Relaxed structures from a DFT study of the ligand transfer F* + CCl4 → Cl* + CFCl3, which hands Cl to a top Zn atom (originally bonded to 4 F and 1 O) on fluorinated wurtzite ZnO(10-10), with 11.9 F per nm²

They can include metastable forms and reference structures, such as a clean host or a free molecule. Learned potentials proposed many of the starting structures, and made any amorphous part.

A slab (CCl4F32O48Zn64), relaxed in r2SCAN+rVV10 with the first 72 atoms held:
149
Lattice="12.232 0 0 -5.4269 10.9622 0 0 0 30" pbc="T T F"
F 7.604 2.604 6
F 3.189 5.344 6
F -1.225 8.085 6
F 6.592 10.825 6
F 5.708 0.108 6.566
F 1.293 2.848 6.566
F 9.11 5.589 6.566
F 4.696 8.329 6.566
Zn 0.763 1.065 7.164
Zn 8.58 3.806 7.164
Zn 4.166 6.546 7.164
Zn -0.249 9.287 7.164
Zn 6.806 1.475 7.353
Zn 2.391 4.216 7.353
Zn -2.023 6.957 7.353
Zn 5.794 9.697 7.353
O 2.419 0.333 7.753
O 10.237 3.073 7.753
O 5.822 5.814 7.753
O 1.407 8.554 7.753
F 8.484 0.379 7.923
F 4.069 3.119 7.923
F -0.345 5.86 7.923
F 7.472 8.6 7.923
O 11.643 0.29 8.563
Zn 10.093 1.431 8.645
O 7.228 3.031 8.563
Zn 5.678 4.171 8.645
O 2.813 5.771 8.563
Zn 1.264 6.912 8.645
O -1.601 8.512 8.563
Zn -3.151 9.652 8.645
Zn 3.641 1.34 8.679
Zn -0.774 4.081 8.679
Zn 7.043 6.822 8.679
Zn 2.629 9.562 8.679
F 5.519 0.695 8.988
F 1.105 3.436 8.988
F 8.922 6.176 8.988
F 4.507 8.917 8.988
Zn 12.2 0.006 10.413
Zn 7.785 2.747 10.413
Zn 3.371 5.487 10.413
Zn -1.044 8.228 10.413
O 9.46 1.704 10.505
O 5.045 4.444 10.505
O 0.63 7.185 10.505
O -3.784 9.925 10.505
O 3.331 1.725 10.573
O -1.083 4.466 10.573
O 6.734 7.206 10.573
O 2.319 9.947 10.573
Zn 6.114 0.017 10.766
Zn 1.699 2.757 10.766
Zn -2.716 5.498 10.766
Zn 5.102 8.238 10.766
Zn 9.171 0.023 11.44
Zn 10.832 2.724 11.447
Zn 4.756 2.763 11.44
Zn 0.342 5.504 11.44
Zn 6.417 5.465 11.447
Zn -4.073 8.244 11.44
Zn 2.002 8.205 11.447
Zn -2.412 10.946 11.447
O 0.27 1.677 11.48
O 6.446 1.766 11.519
O 8.087 4.417 11.48
O 2.031 4.507 11.519
O -2.384 7.247 11.519
O 3.673 7.158 11.48
O -0.742 9.898 11.48
O 5.433 9.988 11.519
O 2.482 0.294 13.345
O 8.666 0.39 13.308
Zn 0.797 1.323 13.347
O 10.298 3.032 13.34
O 4.25 3.127 13.309
Zn 8.615 4.065 13.346
O 5.887 5.777 13.342
O -0.163 5.876 13.301
Zn 4.204 6.81 13.345
O 1.466 8.519 13.341
O 7.655 8.612 13.311
Zn -0.219 9.551 13.349
Zn 6.985 1.405 13.377
Zn 2.573 4.149 13.375
Zn -1.846 6.888 13.376
Zn 5.977 9.633 13.377
Zn -0.496 4.117 14.031
Zn 7.324 6.856 14.049
Zn 2.902 9.599 14.046
Zn 3.908 1.382 14.063
O 5.546 0.342 14.218
O 1.136 3.078 14.204
O 8.955 5.815 14.214
O 4.54 8.564 14.212
O 11.681 0.332 14.344
O 7.263 3.072 14.333
O 2.85 5.817 14.328
O -1.574 8.557 14.333
Zn 10.002 1.367 14.426
Zn 5.588 4.106 14.417
Zn 1.17 6.847 14.418
Zn -3.25 9.594 14.431
F 3.296 2.052 15.842
F -1.076 4.818 15.795
F 6.728 7.535 15.827
F 2.306 10.265 15.828
Zn 1.417 2.713 16.105
Zn 9.272 5.423 16.112
Zn 4.841 8.188 16.107
Zn 0.419 10.922 16.114
Zn 0.075 0.072 16.208
Zn 7.902 2.796 16.186
Zn 3.486 5.539 16.18
Zn -0.929 8.263 16.177
O 9.441 1.648 16.271
O 5.027 4.387 16.263
O 0.622 7.131 16.268
O -3.804 9.886 16.286
F 1.852 4.497 16.845
F 6.296 1.731 16.879
F -2.55 7.209 16.868
F 5.269 9.959 16.889
O 0.199 1.734 17.068
O 8.035 4.45 17.057
O 3.643 7.182 17.066
O -0.772 9.902 17.065
Zn 8.012 8.297 17.45
Zn 9.006 0.083 17.453
Zn 4.627 2.835 17.467
Zn 0.183 5.569 17.468
Zn 1.974 7.899 17.649
Zn 10.78 2.426 17.71
Zn 6.38 5.177 17.652
Zn -2.426 10.623 17.673
F -1.028 4.271 18.207
F 3.634 1.407 18.252
F 6.904 6.955 18.259
F 2.495 9.676 18.256
F 9.781 1.203 18.829
F 5.405 3.981 18.824
F 1.04 6.66 18.816
F -3.361 9.36 18.824
Cl 1.831 3.549 19.832
Cl 1.26 0.716 20.248
C 1.042 2.354 20.891
Cl -0.689 2.716 20.984
Cl 1.761 2.452 22.5

A slab (CCl4F32O48Zn64), relaxed in r2SCAN+rVV10 with the first 72 atoms held:
149
Lattice="12.232 0 0 -5.4269 10.9622 0 0 0 30" pbc="T T F"
F 7.604 2.604 6
F 3.189 5.344 6
F -1.225 8.085 6
F 6.592 10.825 6
F 5.708 0.108 6.566
F 1.293 2.848 6.566
F 9.11 5.589 6.566
F 4.696 8.329 6.566
Zn 0.763 1.065 7.164
Zn 8.58 3.806 7.164
Zn 4.166 6.546 7.164
Zn -0.249 9.287 7.164
Zn 6.806 1.475 7.353
Zn 2.391 4.216 7.353
Zn -2.023 6.957 7.353
Zn 5.794 9.697 7.353
O 2.419 0.333 7.753
O 10.237 3.073 7.753
O 5.822 5.814 7.753
O 1.407 8.554 7.753
F 8.484 0.379 7.923
F 4.069 3.119 7.923
F -0.345 5.86 7.923
F 7.472 8.6 7.923
O 11.643 0.29 8.563
Zn 10.093 1.431 8.645
O 7.228 3.031 8.563
Zn 5.678 4.171 8.645
O 2.813 5.771 8.563
Zn 1.264 6.912 8.645
O -1.601 8.512 8.563
Zn -3.151 9.652 8.645
Zn 3.641 1.34 8.679
Zn -0.774 4.081 8.679
Zn 7.043 6.822 8.679
Zn 2.629 9.562 8.679
F 5.519 0.695 8.988
F 1.105 3.436 8.988
F 8.922 6.176 8.988
F 4.507 8.917 8.988
Zn 12.2 0.006 10.413
Zn 7.785 2.747 10.413
Zn 3.371 5.487 10.413
Zn -1.044 8.228 10.413
O 9.46 1.704 10.505
O 5.045 4.444 10.505
O 0.63 7.185 10.505
O -3.784 9.925 10.505
O 3.331 1.725 10.573
O -1.083 4.466 10.573
O 6.734 7.206 10.573
O 2.319 9.947 10.573
Zn 6.114 0.017 10.766
Zn 1.699 2.757 10.766
Zn -2.716 5.498 10.766
Zn 5.102 8.238 10.766
Zn 9.171 0.023 11.44
Zn 10.832 2.724 11.447
Zn 4.756 2.763 11.44
Zn 0.342 5.504 11.44
Zn 6.417 5.465 11.447
Zn -4.073 8.244 11.44
Zn 2.002 8.205 11.447
Zn -2.412 10.946 11.447
O 0.27 1.677 11.48
O 6.446 1.766 11.519
O 8.087 4.417 11.48
O 2.031 4.507 11.519
O -2.384 7.247 11.519
O 3.673 7.158 11.48
O -0.742 9.898 11.48
O 5.433 9.988 11.519
O 2.482 0.29 13.342
O 8.666 0.388 13.307
Zn 0.799 1.322 13.345
O 10.302 3.036 13.343
O 4.247 3.134 13.308
Zn 8.616 4.063 13.344
O 5.88 5.774 13.342
O -0.155 5.871 13.316
Zn 4.192 6.803 13.348
O 7.658 8.608 13.309
Zn -0.21 9.547 13.345
Zn 6.996 1.418 13.37
Zn 2.568 4.155 13.379
Zn -1.836 6.889 13.374
O 1.472 8.507 13.351
Zn 5.981 9.627 13.371
Zn 3.913 1.378 14.045
Zn 7.318 6.856 14.046
Zn 2.905 9.597 14.045
Zn -0.497 4.119 14.056
O 5.557 0.349 14.184
O 1.136 3.074 14.21
O 8.955 5.817 14.197
O 4.542 8.56 14.202
O 11.673 0.332 14.329
O 7.266 3.077 14.344
O 2.84 5.818 14.346
O -1.554 8.55 14.332
Zn 9.999 1.367 14.417
Zn 5.584 4.107 14.422
Zn -3.232 9.58 14.425
Zn 1.16 6.851 14.457
F 3.329 2.037 15.833
F -1.087 4.798 15.836
F 6.722 7.504 15.833
F 2.311 10.275 15.829
Zn 1.438 2.682 16.102
Zn 9.256 5.441 16.089
Zn 4.847 8.175 16.09
Zn 0.435 10.952 16.076
Zn 0.07 0.04 16.177
Zn 7.908 2.805 16.198
Zn 3.482 5.528 16.2
Zn -0.929 8.289 16.202
O 9.443 1.643 16.267
O 5.035 4.389 16.275
O 0.603 7.133 16.323
O -3.814 9.864 16.263
F -2.58 7.243 16.805
F 6.298 1.739 16.893
F 1.868 4.456 16.855
F 5.258 9.949 16.876
O -0.83 9.988 16.982
O 0.244 1.678 17.07
O 8.065 4.453 17.076
O 3.651 7.183 17.061
Zn 9.011 0.073 17.459
Zn 4.617 2.831 17.475
Zn 0.201 5.546 17.507
Zn 8.012 8.313 17.475
Zn -2.472 10.675 17.65
Zn 10.806 2.382 17.654
Zn 6.395 5.17 17.656
Zn 1.994 7.876 17.694
F 3.513 1.481 18.274
F -0.892 4.153 18.255
F 6.93 6.945 18.274
F 2.473 9.681 18.262
F 9.83 1.178 18.82
F 5.454 3.942 18.825
F 1.228 6.505 18.83
F -3.443 9.473 18.822
Cl -1.865 6.616 19.804
Cl -0.321 9.08 19.862
C -1.102 7.837 20.868
Cl 0.1 7.049 21.884
Cl -2.346 8.587 21.862

A slab (CCl4F32O48Zn64), relaxed in r2SCAN+rVV10 with the first 72 atoms held:
149
Lattice="12.232 0 0 -5.4269 10.9622 0 0 0 30" pbc="T T F"
F 7.604 2.604 6
F 3.189 5.344 6
F -1.225 8.085 6
F 6.592 10.825 6
F 5.708 0.108 6.566
F 1.293 2.848 6.566
F 9.11 5.589 6.566
F 4.696 8.329 6.566
Zn 0.763 1.065 7.164
Zn 8.58 3.806 7.164
Zn 4.166 6.546 7.164
Zn -0.249 9.287 7.164
Zn 6.806 1.475 7.353
Zn 2.391 4.216 7.353
Zn -2.023 6.957 7.353
Zn 5.794 9.697 7.353
O 2.419 0.333 7.753
O 10.237 3.073 7.753
O 5.822 5.814 7.753
O 1.407 8.554 7.753
F 8.484 0.379 7.923
F 4.069 3.119 7.923
F -0.345 5.86 7.923
F 7.472 8.6 7.923
O 11.643 0.29 8.563
Zn 10.093 1.431 8.645
O 7.228 3.031 8.563
Zn 5.678 4.171 8.645
O 2.813 5.771 8.563
Zn 1.264 6.912 8.645
O -1.601 8.512 8.563
Zn -3.151 9.652 8.645
Zn 3.641 1.34 8.679
Zn -0.774 4.081 8.679
Zn 7.043 6.822 8.679
Zn 2.629 9.562 8.679
F 5.519 0.695 8.988
F 1.105 3.436 8.988
F 8.922 6.176 8.988
F 4.507 8.917 8.988
Zn 12.2 0.006 10.413
Zn 7.785 2.747 10.413
Zn 3.371 5.487 10.413
Zn -1.044 8.228 10.413
O 9.46 1.704 10.505
O 5.045 4.444 10.505
O 0.63 7.185 10.505
O -3.784 9.925 10.505
O 3.331 1.725 10.573
O -1.083 4.466 10.573
O 6.734 7.206 10.573
O 2.319 9.947 10.573
Zn 6.114 0.017 10.766
Zn 1.699 2.757 10.766
Zn -2.716 5.498 10.766
Zn 5.102 8.238 10.766
Zn 9.171 0.023 11.44
Zn 10.832 2.724 11.447
Zn 4.756 2.763 11.44
Zn 0.342 5.504 11.44
Zn 6.417 5.465 11.447
Zn -4.073 8.244 11.44
Zn 2.002 8.205 11.447
Zn -2.412 10.946 11.447
O 0.27 1.677 11.48
O 6.446 1.766 11.519
O 8.087 4.417 11.48
O 2.031 4.507 11.519
O -2.384 7.247 11.519
O 3.673 7.158 11.48
O -0.742 9.898 11.48
O 5.433 9.988 11.519
O 2.485 0.294 13.344
O 8.663 0.393 13.308
Zn 0.798 1.32 13.342
O 10.296 3.035 13.342
O 4.259 3.13 13.315
Zn 8.607 4.063 13.349
O -0.16 5.868 13.309
Zn 4.206 6.807 13.344
O 1.47 8.513 13.341
O 7.653 8.61 13.307
Zn -0.214 9.545 13.346
Zn 6.983 1.414 13.379
Zn 2.577 4.148 13.374
O 5.886 5.766 13.351
Zn -1.837 6.887 13.371
Zn 5.981 9.638 13.371
Zn -0.498 4.116 14.047
Zn 7.319 6.857 14.046
Zn 2.9 9.601 14.047
Zn 3.916 1.379 14.058
O 5.55 0.335 14.21
O 1.137 3.074 14.195
O 8.956 5.82 14.202
O 4.543 8.569 14.189
O 11.68 0.336 14.343
O 7.256 3.076 14.346
O 2.86 5.811 14.329
O -1.57 8.553 14.329
Zn 9.998 1.368 14.421
Zn 1.181 6.842 14.422
Zn -3.245 9.587 14.418
Zn 5.576 4.109 14.456
F 3.324 2.058 15.838
F -1.093 4.776 15.833
F 6.724 7.528 15.83
F 2.314 10.263 15.834
Zn 1.434 2.694 16.086
Zn 9.261 5.439 16.092
Zn 4.846 8.204 16.081
Zn 0.425 10.912 16.104
Zn 0.087 0.06 16.197
Zn 7.897 2.79 16.2
Zn 3.482 5.543 16.195
Zn -0.936 8.265 16.18
O 9.45 1.649 16.273
O 5.018 4.392 16.321
O 0.607 7.128 16.261
O -3.803 9.863 16.267
F 1.823 4.503 16.787
F 6.283 1.721 16.863
F -2.555 7.212 16.88
F 5.28 9.959 16.891
O 3.595 7.232 16.997
O 0.244 1.708 17.077
O 8.062 4.448 17.058
O -0.772 9.906 17.067
Zn 9.028 0.091 17.473
Zn 4.615 2.812 17.514
Zn 0.19 5.574 17.469
Zn 8.001 8.296 17.46
Zn 10.807 2.428 17.657
Zn 6.405 5.144 17.688
Zn 1.952 7.924 17.654
Zn -2.44 10.608 17.654
F 3.526 1.414 18.258
F -0.89 4.203 18.27
F 6.89 6.945 18.266
F 2.506 9.695 18.273
F 9.854 1.207 18.825
F 5.641 3.78 18.831
F 0.964 6.732 18.821
F -3.415 9.405 18.821
Cl 2.539 3.895 19.759
Cl 4.097 6.345 19.922
C 3.299 5.075 20.875
Cl 4.486 4.24 21.87
Cl 2.047 5.793 21.882

A slab (ClF31O48Zn64), relaxed in r2SCAN+rVV10 with the first 72 atoms held:
144
Lattice="12.232 0 0 -5.4269 10.9622 0 0 0 30" pbc="T T F"
F 7.604 2.604 6
F 3.189 5.344 6
F -1.225 8.085 6
F 6.592 10.825 6
F 5.708 0.108 6.566
F 1.293 2.848 6.566
F 9.11 5.589 6.566
F 4.696 8.329 6.566
Zn 0.763 1.065 7.164
Zn 8.58 3.806 7.164
Zn 4.166 6.546 7.164
Zn -0.249 9.287 7.164
Zn 6.806 1.475 7.353
Zn 2.391 4.216 7.353
Zn -2.023 6.957 7.353
Zn 5.794 9.697 7.353
O 2.419 0.333 7.753
O 10.237 3.073 7.753
O 5.822 5.814 7.753
O 1.407 8.554 7.753
F 8.484 0.379 7.923
F 4.069 3.119 7.923
F -0.345 5.86 7.923
F 7.472 8.6 7.923
O 11.643 0.29 8.563
Zn 10.093 1.431 8.645
O 7.228 3.031 8.563
Zn 5.678 4.171 8.645
O 2.813 5.771 8.563
Zn 1.264 6.912 8.645
O -1.601 8.512 8.563
Zn -3.151 9.652 8.645
Zn 3.641 1.34 8.679
Zn -0.774 4.081 8.679
Zn 7.043 6.822 8.679
Zn 2.629 9.562 8.679
F 5.519 0.695 8.988
F 1.105 3.436 8.988
F 8.922 6.176 8.988
F 4.507 8.917 8.988
Zn 12.2 0.006 10.413
Zn 7.785 2.747 10.413
Zn 3.371 5.487 10.413
Zn -1.044 8.228 10.413
O 9.46 1.704 10.505
O 5.045 4.444 10.505
O 0.63 7.185 10.505
O -3.784 9.925 10.505
O 3.331 1.725 10.573
O -1.083 4.466 10.573
O 6.734 7.206 10.573
O 2.319 9.947 10.573
Zn 6.114 0.017 10.766
Zn 1.699 2.757 10.766
Zn -2.716 5.498 10.766
Zn 5.102 8.238 10.766
Zn 9.171 0.023 11.44
Zn 10.832 2.724 11.447
Zn 4.756 2.763 11.44
Zn 0.342 5.504 11.44
Zn 6.417 5.465 11.447
Zn -4.073 8.244 11.44
Zn 2.002 8.205 11.447
Zn -2.412 10.946 11.447
O 0.27 1.677 11.48
O 6.446 1.766 11.519
O 8.087 4.417 11.48
O 2.031 4.507 11.519
O -2.384 7.247 11.519
O 3.673 7.158 11.48
O -0.742 9.898 11.48
O 5.433 9.988 11.519
O 2.468 0.275 13.345
O 8.627 0.414 13.315
Zn 0.798 1.321 13.346
O 10.29 3.019 13.33
O 4.253 3.146 13.305
Zn 8.613 4.069 13.348
O 5.934 5.798 13.349
O -0.152 5.854 13.341
Zn 4.241 6.803 13.337
O 1.45 8.505 13.313
O 7.678 8.595 13.331
Zn -0.222 9.548 13.342
Zn 6.941 1.426 13.379
Zn 2.572 4.173 13.376
Zn -1.839 6.895 13.386
Zn 6.01 9.607 13.366
Zn 3.869 1.4 14.029
Zn -0.505 4.104 14.047
Zn 2.872 9.599 13.96
Zn 7.412 6.838 14.133
O 5.511 0.357 14.199
O 1.151 3.079 14.201
O 9.024 5.751 14.223
O 4.506 8.597 14.157
O 11.612 0.355 14.286
O 7.248 3.078 14.337
O 2.884 5.828 14.344
O -1.511 8.55 14.349
Zn 9.962 1.392 14.386
Zn 5.571 4.147 14.416
Zn 1.191 6.86 14.439
Zn -3.211 9.549 14.484
F 3.34 2.088 15.833
F 6.538 7.505 15.788
F 2.208 10.195 15.777
F -1.226 4.307 15.902
Zn 4.741 8.208 16.036
Zn 0.024 0.147 16.121
Zn 1.478 2.763 16.111
F -3.201 7.578 16.094
Zn 0.272 10.896 16.071
Zn 7.817 2.899 16.192
Zn 3.466 5.574 16.222
Zn 9.338 5.597 16.223
O 5.023 4.417 16.274
O 0.737 7.195 16.28
Zn -0.996 8.143 16.266
O -3.85 10.055 16.265
O 9.396 1.692 16.364
F 5.2 10.016 16.831
F 6.3 1.684 16.854
F 1.842 4.536 16.918
O 0.177 1.787 16.985
O 8.055 4.526 17.051
O 3.671 7.211 17.128
O -0.839 9.854 17.076
Zn 8.893 0.049 17.154
Zn 10.819 2.752 17.285
F -1.553 6.517 17.424
Zn 7.86 8.444 17.417
Zn 4.647 2.848 17.467
Zn 6.382 5.249 17.633
Zn 2.016 8.009 17.623
Zn -2.471 10.66 17.649
Zn 0.253 5.738 17.711
F 3.566 1.465 18.248
F 6.859 7.031 18.249
F 2.58 9.817 18.271
F 5.512 3.946 18.801
F -3.471 9.449 18.798
F 1.161 6.901 18.946
Cl -0.827 4.086 18.977
